Relaxed structures from a DFT study of the aqueous half-reaction [Ru(C4H4O6)(H2O)4]⁺ + e⁻ ⇌ [Ru(C4H4O6)(H2O)3] + H2O; ligand, in any protonation state: L-tartrate

They can include metastable forms and fragments. Learned potentials proposed many of the starting structures.

A dissolved species (4 C, 14 H, 11 O and 1 Ru atoms, singlet), relaxed in B3LYP-D4 in a continuum of water:
30
pbc="F F F"
Ru 0.178 0.718 -1.464
O -1.941 0.814 1.747
C -1.562 -0.389 1.787
O -1.96 -1.314 1.03
C -0.495 -0.748 2.84
O -0.088 0.419 3.53
C 0.732 -1.48 2.227
O 0.627 -2.879 2.407
C 0.938 -1.153 0.743
O 0.759 0.063 0.428
O 1.236 -2.083 -0.043
H -0.954 -1.459 3.549
H 1.615 -1.095 2.768
O 1.321 -0.836 -2.404
O -1.477 -0.634 -1.492
O 1.826 2.095 -1.441
O -0.443 1.506 -3.378
O -1.064 2.154 -0.466
H -0.635 1.138 3.153
H 0.89 -3.284 1.559
H 1.425 -1.463 -1.636
H 2.22 -0.564 -2.648
H -1.762 -0.9 -0.571
H -2.262 -0.235 -1.9
H 2.55 1.805 -0.861
H 2.238 2.236 -2.309
H -1.223 2.082 -3.322
H -0.68 0.823 -4.028
H -1.436 1.734 0.353
H -0.572 2.931 -0.158

A dissolved species (4 C, 10 H, 9 O and 1 Ru atoms, singlet), relaxed in B3LYP-D4 in a continuum of water:
24
pbc="F F F"
Ru 0.702 -0.478 0.645
O 1.108 1.485 0.073
C 0.068 2.16 -0.265
O 0.088 3.317 -0.711
C -1.276 1.426 -0.103
O -1.177 0.443 0.95
C -1.709 0.666 -1.371
O -2.243 1.585 -2.297
C -0.626 -0.202 -2.055
O 0.201 -0.857 -1.339
O -0.666 -0.257 -3.299
H -2.067 2.145 0.149
H -2.489 -0.048 -1.04
O 1.257 -0.045 2.686
O 2.665 -1.225 0.213
O 0.184 -2.482 1.281
H -1.236 0.885 1.815
H -1.974 1.254 -3.176
H 2.091 0.447 2.768
H 1.377 -0.838 3.235
H 2.879 -2.068 0.647
H 2.788 -1.395 -0.737
H 0.766 -3.167 0.91
H -0.712 -2.75 1.02

A dissolved species (4 C, 12 H, 10 O and 1 Ru atoms, singlet), relaxed in B3LYP-D4 in a continuum of water:
27
pbc="F F F"
Ru 0.809 -0.058 0.623
O -0.095 2.611 -1.701
C -0.984 1.783 -2.06
O -1.475 1.669 -3.201
C -1.57 0.846 -0.972
O -0.984 1.073 0.329
C -1.42 -0.634 -1.305
O -0.037 -1.002 -1.1
C -2.396 -1.546 -0.518
O -3.611 -1.306 -0.666
O -1.89 -2.48 0.172
H -2.645 1.073 -0.915
H -1.663 -0.768 -2.37
O 2.527 -1.316 0.794
O 1.896 1.262 -0.652
O 1.519 1.028 2.319
O -0.25 -1.387 1.915
H 2.917 -1.316 1.685
H 2.527 1.816 -0.165
H -0.862 -1.929 1.34
H 2.488 1.041 2.396
H -0.824 2.03 0.418
H 3.252 -1.055 0.201
H 1.203 0.668 3.164
H 0.339 -2.022 2.353
H 1.23 1.89 -1.057
H -0.001 -1.973 -1.026

A dissolved species (4 C, 14 H, 11 O and 1 Ru atoms, singlet), relaxed in B3LYP-D4 in a continuum of water:
30
pbc="F F F"
Ru -1.019 -0.693 1.071
O 0.203 2.722 -0.242
C 1.214 2.018 -0.515
O 2.035 1.552 0.318
C 1.445 1.68 -2.001
O 0.376 2.183 -2.781
C 1.632 0.157 -2.248
O 3.004 -0.174 -2.337
C 0.948 -0.705 -1.18
O -0.19 -0.293 -0.8
O 1.55 -1.716 -0.747
H 2.391 2.16 -2.309
H 1.127 -0.058 -3.208
O -1.901 -0.976 3.025
O -2.818 -1.411 0.143
O -1.775 1.31 0.982
O -0.138 -2.65 1.099
O 0.756 -0.014 2.049
H -0.201 2.651 -2.145
H 3.115 -1.01 -1.845
H -1.512 -1.718 3.517
H -2.853 -1.167 2.996
H -3.383 -0.688 -0.177
H -2.647 -1.959 -0.642
H -1.078 1.9 0.589
H -1.972 1.686 1.854
H 0.577 -2.526 0.415
H -0.714 -3.353 0.759
H 1.27 0.633 1.487
H 0.557 0.458 2.872

A dissolved species with 12 outer waters (4 C, 38 H, 23 O and 1 Ru atoms, singlet), relaxed in B3LYP-D4 in a continuum of water:
66
pbc="F F F"
Ru -0.545 -0.979 0.174
O 0.91 2.547 -0.826
C 1.816 1.792 -1.288
O 2.68 1.183 -0.614
C 1.835 1.597 -2.815
O 0.717 2.243 -3.399
C 1.889 0.105 -3.24
O 3.224 -0.297 -3.497
C 1.258 -0.835 -2.206
O 0.156 -0.44 -1.723
O 1.877 -1.881 -1.896
H 2.766 2.057 -3.19
H 1.295 0.026 -4.167
O -1.202 -1.419 2.179
O -2.506 -1.555 -0.575
O -1.259 1.045 0.163
O 0.261 -2.974 -0.027
O 1.284 -0.363 1.093
H 0.284 2.72 -2.662
H 3.341 -1.152 -3.039
H -0.903 -2.31 2.469
H -2.179 -1.377 2.249
H -3.118 -1.376 0.174
H -2.776 -0.887 -1.254
H -0.523 1.651 -0.076
H -1.627 1.341 1.039
H 0.978 -2.794 -0.69
H -0.412 -3.533 -0.499
H 1.862 0.196 0.513
H 1.007 0.239 1.841
O 0.964 3.534 1.707
H 1.698 4.16 1.792
H 1.022 3.171 0.783
O 2.137 -0.068 4.903
H 1.682 -0.418 5.684
H 2.254 -0.846 4.3
O -2.944 0.703 -1.991
H -3.815 1.122 -1.911
H -2.408 1.046 -1.237
O 0.225 -3.711 2.594
H 0.349 -3.668 1.617
H -0.024 -4.625 2.798
O 0.5 1.211 3.109
H 1.084 0.903 3.842
H 0.818 2.089 2.8
O -1.821 -4.12 -1.286
H -2.302 -4.803 -0.794
H -2.287 -3.276 -1.087
O -1.555 0.908 -4.43
H -2.078 0.829 -3.604
H -0.716 1.316 -4.129
O -1.611 4.326 2.326
H -2.013 4.752 1.554
H -0.68 4.133 2.058
O -2.195 1.648 2.587
H -1.331 1.391 2.981
H -2.15 2.634 2.545
O -3.758 -0.581 1.762
H -4.582 -0.719 2.252
H -3.408 0.289 2.053
O 3.73 -0.461 -6.22
H 3.547 -0.425 -5.254
H 2.896 -0.758 -6.614
O 2.455 -2.04 3.007
H 1.761 -2.732 3.048
H 2.167 -1.487 2.247

A dissolved species with 12 outer waters (4 C, 34 H, 21 O and 1 Ru atoms, singlet), relaxed in B3LYP-D4 in a continuum of water:
60
pbc="F F F"
Ru 0.174 -0.151 -0.128
O 0.537 1.773 -0.932
C -0.523 2.356 -1.379
O -0.511 3.428 -2.003
C -1.846 1.626 -1.099
O -1.715 0.82 0.077
C -2.274 0.714 -2.267
O -2.868 1.492 -3.281
C -1.146 -0.155 -2.853
O -0.32 -0.708 -2.068
O -1.124 -0.297 -4.098
H -2.642 2.367 -0.949
H -3.011 0.007 -1.838
O 0.764 0.345 1.899
O 2.157 -0.908 -0.465
O -0.261 -2.111 0.643
H -1.697 1.462 0.859
H -2.538 1.124 -4.123
H 1.106 1.27 1.953
H 1.479 -0.276 2.167
H 2.433 -1.404 0.337
H 2.201 -1.547 -1.221
H -0.222 -2.792 -0.081
H -1.16 -2.164 1.057
O -1.59 2.719 1.849
H -1.858 2.515 2.778
H -0.635 2.928 1.878
O 2.169 -1.971 2.058
H 2.608 -2.616 2.661
H 1.302 -2.347 1.802
O 1.22 2.948 1.489
H 1.217 2.759 0.527
H 1.959 3.552 1.654
O 0.01 -3.835 -1.411
H 0.778 -3.451 -1.899
H 0.29 -4.727 -1.157
O 1.648 -0.692 -4.515
H 0.668 -0.614 -4.472
H 1.971 0.05 -3.952
O -2.403 1.96 4.36
H -1.963 1.081 4.259
H -1.933 2.4 5.085
O 2.615 1.241 -2.72
H 3.127 0.633 -2.163
H 1.872 1.509 -2.135
O 2.147 -2.572 -2.62
H 2.947 -3.068 -2.851
H 1.977 -1.948 -3.379
O -2.614 -1.963 1.944
H -2.918 -2.776 2.375
H -2.198 -1.427 2.662
O -1.191 -0.389 3.689
H -0.477 -0.094 3.071
H -0.738 -0.898 4.379
O 3.471 -3.695 3.771
H 2.867 -4.223 4.317
H 4.014 -4.352 3.306
O -2.788 4.929 -2.468
H -2.569 5.788 -2.079
H -1.993 4.37 -2.298
